Relaxed crystal structures

FeSi2 (Cmcm), relaxed in r2SCAN:
{"group": "Cmcm", "cell": {"a": 6.007, "b": 5.014, "c": 4.938}, "sites": [["Fe", "4c", 0, 0.1907, 0.25], ["Si", "8e", 0.2891, 0, 0]]}

MnCoSi4 (Pmmm), relaxed in r2SCAN:
{"group": "Pmmm", "cell": {"a": 5.367, "b": 2.739, "c": 5.101}, "sites": [["Mn", "1a", 0, 0, 0], ["Co", "1b", 0.5, 0, 0], ["Si", "4x", 0.2457, 0.5, 0.2702]]}

Mn2NiSi6 (Pmmm), relaxed in r2SCAN:
{"group": "Pmmm", "cell": {"a": 8.049, "b": 2.783, "c": 5.099}, "sites": [["Ni", "1a", 0, 0, 0], ["Mn", "2i", 0.3274, 0, 0], ["Si", "4x", 0.1716, 0.5, 0.2716], ["Si", "2t", 0.5, 0.5, 0.2664]]}

Mn2NiSi6 (Cmmm), relaxed in r2SCAN:
{"group": "Cmmm", "cell": {"a": 11.563, "b": 3.837, "c": 5.139}, "sites": [["Ni", "2a", 0, 0, 0], ["Mn", "4g", 0.3382, 0, 0], ["Si", "8o", 0.1713, 0, 0.271], ["Si", "4l", 0, 0.5, 0.2751]]}

Mn2NiSi6 (Cmmm), no spin, relaxed in r2SCAN:
{"group": "Cmmm", "cell": {"a": 11.52, "b": 3.817, "c": 5.157}, "sites": [["Ni", "2a", 0, 0, 0], ["Mn", "4g", 0.3389, 0, 0], ["Si", "8o", 0.1713, 0, 0.2716], ["Si", "4l", 0, 0.5, 0.2769]]}

MnCoSi4 (P4/mmm), relaxed in r2SCAN:
{"group": "P4/mmm", "cell": {"a": 2.725, "c": 10.189}, "sites": [["Mn", "1a", 0, 0, 0], ["Co", "1b", 0, 0, 0.5], ["Si", "2h", 0.5, 0.5, 0.1329], ["Si", "2h", 0.5, 0.5, 0.3635]]}

FeSi2 (C2/m), relaxed in r2SCAN:
{"group": "C2/m", "cell": {"a": 8.341, "b": 2.82, "c": 7.005, "beta": 118.68}, "sites": [["Fe", "4i", 0.151, 0, 0.1964], ["Si", "4i", 0.3956, 0, 0.1022], ["Si", "4i", 0.1495, 0, 0.541]]}

MnFeCoSi6 (Pmm2), relaxed in r2SCAN:
{"group": "Pmm2", "cell": {"a": 2.718, "b": 5.106, "c": 8.053}, "sites": [["Co", "1a", 0, 0, 0], ["Mn", "1a", 0, 0, 0.3348], ["Fe", "1a", 0, 0, 0.6741], ["Si", "2h", 0.5, 0.2705, 0.1724], ["Si", "2h", 0.5, 0.2689, 0.5011], ["Si", "2h", 0.5, 0.2723, 0.8347]]}
